Relaxed structures: P63/mmc Al5C3N(0001) on P42/mnm SnO2(101)

6 cells of Al5C3N(0001) on 2 of SnO2(101), with [1-100] along [10-1]; the film is strained by −0.4% and −4.6% in the plane and +1.1% along its normal. The learned potential PET-MAD placed the film on the substrate, for up to three pairs of terminations. DFT then relaxed up to 6 Å on each side of the interface, with the rest of the substrate held and the rest of the film rigid, and the same atoms of each slab alone.

The interface (60 Al, 36 C, 12 N, 56 O and 28 Sn atoms), relaxed in r2SCAN+rVV10:
192
Lattice="0 5.7317 0 -9.5039 0 0 0 0 51.84" pbc="T T F"
O -8.627 0.989 6.684
O -3.876 0.989 6.684
O -8.009 3.851 6.682
O -3.257 3.851 6.682
Sn -7.309 2.227 7.556
Sn -2.557 2.227 7.556
Sn -9.322 5.092 7.556
Sn -4.57 5.092 7.556
O -6.218 0.513 8.254
O -1.466 0.513 8.254
O -5.663 3.379 8.257
O -0.911 3.379 8.257
O -8.049 2.027 9.437
O -3.297 2.027 9.437
O -8.584 4.892 9.438
O -3.832 4.892 9.438
Sn -7.097 0.357 10.163
Sn -2.345 0.357 10.163
Sn -4.784 3.222 10.164
Sn -0.032 3.222 10.164
O -5.679 1.568 10.984
O -0.927 1.568 10.984
O -6.204 4.433 10.982
O -1.452 4.433 10.982
O -8.052 0.232 12.011
O -3.3 0.232 12.011
O -8.58 3.098 12.011
O -3.828 3.098 12.011
Sn -4.752 1.436 12.824
Sn 0 1.436 12.824
Sn -7.128 4.302 12.824
Sn -2.376 4.302 12.824
O -6.204 2.64 13.636
O -1.452 2.64 13.636
O -5.676 5.506 13.636
O -0.923 5.506 13.636
O -8.58 1.306 14.668
O -3.828 1.306 14.668
O -8.052 4.172 14.668
O -3.3 4.172 14.668
Sn -7.128 2.51 15.481
Sn -2.376 2.51 15.481
Sn -4.752 5.376 15.481
Sn 0 5.376 15.481
O -6.204 0.848 16.293
O -1.452 0.848 16.293
O -5.676 3.714 16.293
O -0.923 3.714 16.293
O -8.052 2.38 17.326
O -3.3 2.38 17.326
O -8.58 5.246 17.326
O -3.828 5.246 17.326
Sn -7.128 0.718 18.138
Sn -2.376 0.718 18.138
Sn -4.752 3.584 18.138
Sn 0 3.584 18.138
O -5.676 1.922 18.95
O -0.923 1.922 18.95
O -6.204 4.788 18.95
O -1.452 4.788 18.95
O -8.062 0.581 19.982
O -3.277 0.589 20.005
O -3.821 3.449 19.982
O -8.605 3.451 20.005
Sn -4.735 1.787 20.766
Sn -0.012 1.768 20.792
Sn -7.15 4.649 20.766
Sn -2.367 4.638 20.79
O -5.697 0.136 21.555
O -0.92 0.1 21.625
O -6.191 3 21.56
O -1.46 2.966 21.616
O -8.564 1.629 22.641
O -3.329 4.492 22.633
O -3.852 1.626 22.706
O -8.037 4.493 22.708
Sn -7.055 2.795 23.382
Sn -2.364 2.796 23.443
Sn -4.836 5.659 23.373
Sn -0.018 5.662 23.46
O -6.312 1.11 24.159
O -5.577 3.979 24.161
O -1.219 1.335 24.299
O -1.184 4.202 24.303
Al -6.716 1.017 25.953
Al -5.2 3.887 25.959
Al -0.611 1.193 26.082
Al -1.812 4.057 26.085
C -8.432 0.102 26.273
Al -3.56 1.042 26.334
C -3.493 2.968 26.295
Al -8.369 3.906 26.324
C -5.158 0.016 26.525
C -6.767 2.882 26.509
C -2.01 0.074 26.747
C -0.411 2.939 26.749
Al -8.399 0.172 28.335
Al -3.531 3.039 28.342
Al -6.764 2.939 28.448
Al -5.167 0.073 28.456
Al -1.998 0.088 28.595
Al -0.429 2.955 28.596
C -6.771 1.026 29.415
C -5.162 3.89 29.418
C -0.406 1.024 29.531
C -3.605 1.054 29.472
C -8.325 3.921 29.468
C -2.02 3.891 29.534
Al -5.152 1.988 30.45
Al -6.781 4.852 30.449
Al -8.321 1.939 30.482
Al -2.051 2 30.491
Al -3.61 4.806 30.484
Al -0.376 4.866 30.49
C -8.342 1.989 32.392
C -5.174 1.989 32.392
C -2.006 1.989 32.392
C -6.758 4.855 32.392
C -3.59 4.855 32.392
C -0.422 4.855 32.392
Al -6.757 0.998 32.701
Al -3.589 0.998 32.701
Al -0.421 0.998 32.701
Al -8.341 3.864 32.701
Al -5.173 3.864 32.701
Al -2.005 3.864 32.701
N -6.758 0.998 34.723
N -3.59 0.998 34.723
N -0.422 0.998 34.723
Al -8.342 1.987 34.722
Al -5.174 1.987 34.722
Al -2.006 1.987 34.722
N -8.341 3.864 34.723
N -5.174 3.864 34.723
N -2.006 3.864 34.723
Al -6.758 4.853 34.722
Al -3.59 4.853 34.722
Al -0.422 4.853 34.722
Al -6.757 0.998 36.744
Al -3.589 0.998 36.744
Al -0.421 0.998 36.744
Al -8.341 3.864 36.744
Al -5.173 3.864 36.744
Al -2.005 3.864 36.744
C -8.341 1.989 37.055
C -5.173 1.989 37.055
C -2.005 1.989 37.055
C -6.757 4.855 37.055
C -3.589 4.855 37.055
C -0.421 4.855 37.055
Al -8.34 1.97 38.971
Al -5.172 1.97 38.971
Al -2.004 1.97 38.971
Al -6.756 4.836 38.971
Al -3.588 4.836 38.971
Al -0.42 4.836 38.971
C -6.756 1.028 39.971
C -3.588 1.028 39.971
C -0.42 1.028 39.971
C -8.34 3.894 39.971
C -5.172 3.894 39.971
C -2.004 3.894 39.971
Al -8.34 0.089 40.97
Al -5.172 0.089 40.97
Al -2.004 0.089 40.97
Al -6.756 2.955 40.97
Al -3.588 2.955 40.97
Al -0.42 2.955 40.97
C -8.339 0.081 42.877
C -5.171 0.081 42.877
C -2.003 0.081 42.877
C -6.755 2.947 42.877
C -3.587 2.947 42.877
C -0.419 2.947 42.877
Al -6.756 1.074 43.213
Al -3.588 1.074 43.213
Al -0.42 1.074 43.213
Al -8.34 3.939 43.213
Al -5.172 3.939 43.213
Al -2.004 3.939 43.213
Al -8.338 0.087 45.13
Al -5.171 0.087 45.13
Al -2.003 0.087 45.13
Al -6.755 2.953 45.13
Al -3.587 2.953 45.13
Al -0.419 2.953 45.13
N -6.754 1.073 45.269
N -3.586 1.073 45.269
N -0.418 1.073 45.269
N -8.338 3.939 45.269
N -5.17 3.939 45.269
N -2.002 3.939 45.269

The strained slab of P63/mmc Al5C3N(0001) alone (60 Al, 36 C and 12 N atoms), relaxed in r2SCAN+rVV10:
108
Lattice="0 5.7317 0 -9.5039 0 0 0 0 33.6" pbc="T T F"
Al -6.771 1.052 7.31
Al -3.602 1.051 7.31
Al -0.434 1.052 7.31
Al -8.354 3.917 7.31
Al -5.186 3.917 7.31
Al -2.019 3.917 7.31
C -8.354 0.062 7.573
C -5.187 0.062 7.573
C -2.018 0.063 7.573
C -6.77 2.929 7.573
C -3.602 2.928 7.573
C -0.435 2.929 7.573
Al -8.354 0.084 9.506
Al -5.186 0.084 9.506
Al -2.018 0.084 9.506
Al -3.602 2.95 9.506
Al -0.434 2.95 9.506
Al -6.77 2.95 9.506
C -6.77 1.022 10.514
C -3.602 1.022 10.514
C -0.434 1.022 10.514
C -8.354 3.888 10.514
C -5.186 3.888 10.514
C -2.018 3.888 10.514
Al -8.354 1.96 11.516
Al -5.186 1.96 11.516
Al -2.018 1.96 11.516
Al -6.77 4.826 11.516
Al -3.602 4.826 11.516
Al -0.434 4.826 11.516
C -8.354 1.975 13.432
C -5.186 1.975 13.432
C -2.018 1.975 13.432
C -6.77 4.841 13.432
C -3.602 4.841 13.432
C -0.434 4.841 13.432
Al -6.77 0.984 13.742
Al -3.602 0.984 13.742
Al -0.434 0.984 13.742
Al -8.354 3.85 13.742
Al -5.186 3.85 13.742
Al -2.018 3.85 13.742
N -6.77 0.984 15.763
N -3.602 0.984 15.763
N -0.434 0.984 15.763
Al -8.354 1.973 15.762
Al -5.186 1.973 15.762
Al -2.018 1.973 15.762
N -8.354 3.85 15.763
N -5.186 3.85 15.763
N -2.018 3.85 15.763
Al -6.77 4.839 15.762
Al -3.602 4.839 15.762
Al -0.434 4.839 15.762
Al -6.77 0.984 17.785
Al -3.602 0.984 17.785
Al -0.434 0.984 17.785
Al -8.354 3.85 17.785
Al -5.186 3.85 17.785
Al -2.018 3.85 17.785
C -8.354 1.975 18.095
C -5.186 1.975 18.095
C -2.018 1.975 18.095
C -6.77 4.841 18.095
C -3.602 4.841 18.095
C -0.434 4.841 18.095
Al -8.353 1.956 20.011
Al -5.185 1.956 20.011
Al -2.017 1.956 20.011
Al -6.769 4.822 20.011
Al -3.601 4.822 20.011
Al -0.433 4.822 20.011
C -6.769 1.014 21.012
C -3.601 1.014 21.012
C -0.433 1.014 21.012
C -8.353 3.88 21.012
C -5.185 3.88 21.012
C -2.017 3.88 21.012
Al -8.352 0.075 22.01
Al -5.185 0.075 22.01
Al -2.017 0.075 22.01
Al -6.769 2.941 22.01
Al -3.601 2.941 22.01
Al -0.433 2.941 22.01
C -8.352 0.067 23.918
C -5.184 0.067 23.918
C -2.016 0.067 23.918
C -6.768 2.933 23.918
C -3.6 2.933 23.918
C -0.432 2.933 23.918
Al -6.768 1.06 24.254
Al -3.6 1.06 24.254
Al -0.432 1.06 24.254
Al -8.352 3.925 24.254
Al -5.184 3.925 24.254
Al -2.016 3.925 24.254
Al -8.351 0.073 26.171
Al -5.183 0.073 26.171
Al -2.015 0.073 26.171
Al -6.767 2.939 26.171
Al -3.599 2.939 26.171
Al -0.431 2.939 26.171
N -6.767 1.059 26.309
N -3.599 1.059 26.309
N -0.431 1.059 26.309
N -8.351 3.925 26.309
N -5.183 3.925 26.309
N -2.015 3.925 26.309

The interface (60 Al, 36 C, 12 N, 56 O and 28 Sn atoms), relaxed in r2SCAN+rVV10:
192
Lattice="0 5.7317 0 -9.5039 0 0 0 0 53.76" pbc="T T F"
O -8.627 0.989 7.366
O -3.876 0.989 7.366
O -8.009 3.851 7.365
O -3.257 3.851 7.365
Sn -7.309 2.227 8.238
Sn -2.557 2.227 8.238
Sn -9.322 5.092 8.239
Sn -4.57 5.092 8.239
O -6.218 0.513 8.937
O -1.466 0.513 8.937
O -5.663 3.379 8.939
O -0.911 3.379 8.939
O -8.049 2.027 10.12
O -3.297 2.027 10.12
O -8.584 4.892 10.121
O -3.832 4.892 10.121
Sn -7.097 0.357 10.845
Sn -2.345 0.357 10.845
Sn -4.784 3.222 10.846
Sn -0.032 3.222 10.846
O -5.679 1.568 11.666
O -0.927 1.568 11.666
O -6.204 4.433 11.665
O -1.452 4.433 11.665
O -8.052 0.232 12.694
O -3.3 0.232 12.694
O -8.58 3.098 12.694
O -3.828 3.098 12.694
Sn -4.752 1.436 13.506
Sn 0 1.436 13.506
Sn -7.128 4.302 13.506
Sn -2.376 4.302 13.506
O -6.204 2.64 14.318
O -1.452 2.64 14.318
O -5.676 5.506 14.318
O -0.923 5.506 14.318
O -8.58 1.306 15.351
O -3.828 1.306 15.351
O -8.052 4.172 15.351
O -3.3 4.172 15.351
Sn -7.128 2.51 16.163
Sn -2.376 2.51 16.163
Sn -4.752 5.376 16.163
Sn 0 5.376 16.163
O -6.204 0.848 16.975
O -1.452 0.848 16.975
O -5.676 3.714 16.975
O -0.923 3.714 16.975
O -8.052 2.38 18.008
O -3.3 2.38 18.008
O -8.58 5.246 18.008
O -3.828 5.246 18.008
Sn -7.128 0.718 18.82
Sn -2.376 0.718 18.82
Sn -4.752 3.584 18.82
Sn 0 3.584 18.82
O -5.676 1.922 19.632
O -0.923 1.922 19.632
O -6.204 4.788 19.632
O -1.452 4.788 19.632
O -8.022 0.622 20.697
O -3.282 0.58 20.684
O -3.846 3.446 20.684
O -8.61 3.487 20.697
Sn -4.745 1.757 21.463
Sn -0.004 1.804 21.471
Sn -2.383 4.623 21.463
Sn -7.124 4.67 21.471
O -0.881 0.081 22.207
O -6.247 2.947 22.207
O -5.649 0.097 22.307
O -1.479 2.963 22.307
O -8.652 1.671 23.418
O -3.914 1.712 23.38
O -7.979 4.538 23.418
O -3.214 4.578 23.38
Sn -7.03 2.793 24.045
Sn -0.098 5.659 24.045
Sn -2.378 2.839 24.17
Sn -4.75 5.705 24.169
O -1.625 1.043 24.85
O -6.324 1.141 24.924
O -5.502 3.909 24.85
O -0.804 4.006 24.924
N -4.285 0.01 26.366
N -2.843 2.876 26.366
Al -2.566 0.906 26.466
Al -4.562 3.772 26.466
Al -6.017 0.974 26.711
Al -1.112 3.84 26.712
N -9.136 2.805 27.287
N -5.947 2.788 27.282
N -7.497 5.671 27.287
N -1.181 5.653 27.282
Al -9.097 0.923 27.525
Al -7.535 3.789 27.525
Al -5.846 2.761 29.231
Al -1.283 5.627 29.231
Al -9.19 2.839 29.323
Al -7.442 5.704 29.323
Al -2.783 2.82 29.498
Al -4.346 5.686 29.498
C -9.127 0.915 29.649
C -7.505 3.781 29.649
C -5.906 0.95 29.811
C -2.776 0.961 29.761
C -4.352 3.827 29.761
C -1.222 3.816 29.812
Al -9.119 0.9 31.603
Al -7.513 3.766 31.603
Al -5.939 0.929 31.701
Al -2.761 0.914 31.681
Al -4.367 3.78 31.681
Al -1.19 3.795 31.701
C -9.108 2.847 32.67
C -5.94 2.847 32.67
C -2.772 2.847 32.67
C -7.524 5.713 32.67
C -4.356 5.713 32.67
C -1.188 5.713 32.67
Al -7.524 1.905 33.671
Al -4.356 1.905 33.671
Al -1.188 1.905 33.671
Al -9.108 4.77 33.671
Al -5.94 4.77 33.671
Al -2.772 4.77 33.671
C -7.525 1.886 35.587
C -4.357 1.886 35.587
C -1.189 1.886 35.587
C -9.109 4.752 35.587
C -5.941 4.752 35.587
C -2.773 4.752 35.587
Al -7.525 0.011 35.897
Al -4.357 0.011 35.897
Al -1.189 0.011 35.897
Al -9.109 2.877 35.897
Al -5.941 2.877 35.897
Al -2.773 2.877 35.897
N -7.525 0.011 37.918
N -4.357 0.011 37.918
N -1.189 0.011 37.918
Al -7.525 1.888 37.917
Al -4.357 1.888 37.917
Al -1.189 1.888 37.917
N -9.109 2.877 37.918
N -5.941 2.877 37.918
N -2.773 2.877 37.918
Al -9.109 4.754 37.917
Al -5.941 4.754 37.917
Al -2.773 4.754 37.917
Al -7.525 0.012 39.94
Al -4.357 0.012 39.94
Al -1.189 0.012 39.94
Al -9.109 2.878 39.94
Al -5.941 2.878 39.94
Al -2.773 2.878 39.94
C -7.525 1.886 40.25
C -4.357 1.886 40.25
C -1.189 1.886 40.25
C -9.109 4.752 40.25
C -5.941 4.752 40.25
C -2.773 4.752 40.25
Al -7.525 1.9 42.162
Al -4.357 1.9 42.162
Al -1.189 1.9 42.162
Al -9.109 4.766 42.162
Al -5.941 4.766 42.162
Al -2.773 4.766 42.162
C -9.108 2.842 43.152
C -5.94 2.842 43.152
C -2.772 2.842 43.152
C -7.524 5.708 43.152
C -4.356 5.708 43.152
C -1.188 5.708 43.152
Al -9.106 0.915 44.171
Al -5.938 0.915 44.171
Al -2.77 0.915 44.171
Al -7.522 3.781 44.171
Al -4.354 3.781 44.171
Al -1.186 3.781 44.171
C -9.111 0.929 46.106
C -5.943 0.929 46.106
C -2.775 0.929 46.106
C -7.527 3.795 46.106
C -4.359 3.795 46.106
C -1.191 3.795 46.106
Al -9.111 2.805 46.388
Al -5.943 2.805 46.388
Al -2.775 2.805 46.388
Al -7.527 5.671 46.388
Al -4.359 5.671 46.388
Al -1.191 5.671 46.388

The strained slab of P63/mmc Al5C3N(0001) alone (60 Al, 36 C and 12 N atoms), relaxed in r2SCAN+rVV10:
108
Lattice="0 5.7317 0 -9.5039 0 0 0 0 33.6" pbc="T T F"
N -9.108 2.806 7.29
N -5.941 2.805 7.29
N -2.773 2.806 7.29
N -7.525 5.672 7.29
N -4.356 5.672 7.29
N -1.189 5.671 7.29
Al -9.109 0.926 7.425
Al -5.941 0.926 7.425
Al -2.773 0.927 7.425
Al -7.525 3.792 7.425
Al -4.357 3.792 7.425
Al -1.189 3.792 7.425
Al -9.109 2.807 9.342
Al -5.941 2.807 9.343
Al -2.773 2.807 9.343
Al -7.525 5.673 9.343
Al -4.357 5.673 9.343
Al -1.189 5.673 9.342
C -9.109 0.933 9.673
C -5.941 0.933 9.673
C -2.773 0.933 9.673
C -7.525 3.799 9.674
C -4.357 3.799 9.674
C -1.189 3.799 9.674
Al -9.109 0.918 11.586
Al -5.941 0.918 11.586
Al -2.773 0.918 11.586
Al -7.525 3.784 11.587
Al -4.357 3.784 11.587
Al -1.189 3.784 11.587
C -9.109 2.849 12.59
C -5.941 2.849 12.59
C -2.773 2.849 12.59
C -7.525 5.714 12.59
C -4.357 5.714 12.59
C -1.189 5.714 12.59
Al -7.525 1.906 13.59
Al -4.357 1.906 13.59
Al -1.189 1.906 13.59
Al -9.109 4.772 13.59
Al -5.941 4.772 13.59
Al -2.773 4.772 13.59
C -7.526 1.888 15.507
C -4.358 1.888 15.507
C -1.19 1.888 15.507
C -9.11 4.753 15.507
C -5.942 4.753 15.507
C -2.774 4.753 15.507
Al -7.526 0.013 15.816
Al -4.358 0.013 15.816
Al -1.19 0.013 15.816
Al -9.11 2.879 15.816
Al -5.942 2.879 15.816
Al -2.774 2.879 15.816
N -7.526 0.013 17.837
N -4.358 0.013 17.837
N -1.19 0.013 17.837
Al -7.526 1.89 17.836
Al -4.358 1.89 17.836
Al -1.19 1.89 17.836
N -9.11 2.879 17.837
N -5.942 2.879 17.837
N -2.774 2.879 17.837
Al -9.11 4.756 17.836
Al -5.942 4.756 17.836
Al -2.774 4.756 17.836
Al -7.526 0.013 19.859
Al -4.358 0.013 19.859
Al -1.19 0.013 19.859
Al -9.11 2.879 19.859
Al -5.942 2.879 19.859
Al -2.774 2.879 19.859
C -7.526 1.888 20.169
C -4.358 1.888 20.169
C -1.19 1.888 20.169
C -9.11 4.754 20.169
C -5.942 4.754 20.169
C -2.774 4.754 20.169
Al -7.526 1.902 22.082
Al -4.358 1.902 22.082
Al -1.19 1.902 22.082
Al -9.11 4.768 22.082
Al -5.942 4.768 22.082
Al -2.774 4.768 22.082
C -9.109 2.844 23.071
C -5.941 2.844 23.071
C -2.773 2.844 23.071
C -7.525 5.71 23.071
C -4.357 5.71 23.071
C -1.189 5.71 23.071
Al -9.107 0.917 24.09
Al -5.939 0.917 24.09
Al -2.771 0.917 24.09
Al -7.523 3.783 24.09
Al -4.355 3.783 24.09
Al -1.187 3.783 24.09
C -9.112 0.931 26.026
C -5.944 0.931 26.026
C -2.776 0.931 26.026
C -7.528 3.797 26.026
C -4.36 3.797 26.026
C -1.192 3.797 26.026
Al -9.112 2.807 26.307
Al -5.944 2.807 26.307
Al -2.776 2.807 26.307
Al -7.528 5.673 26.307
Al -4.36 5.673 26.307
Al -1.192 5.673 26.307
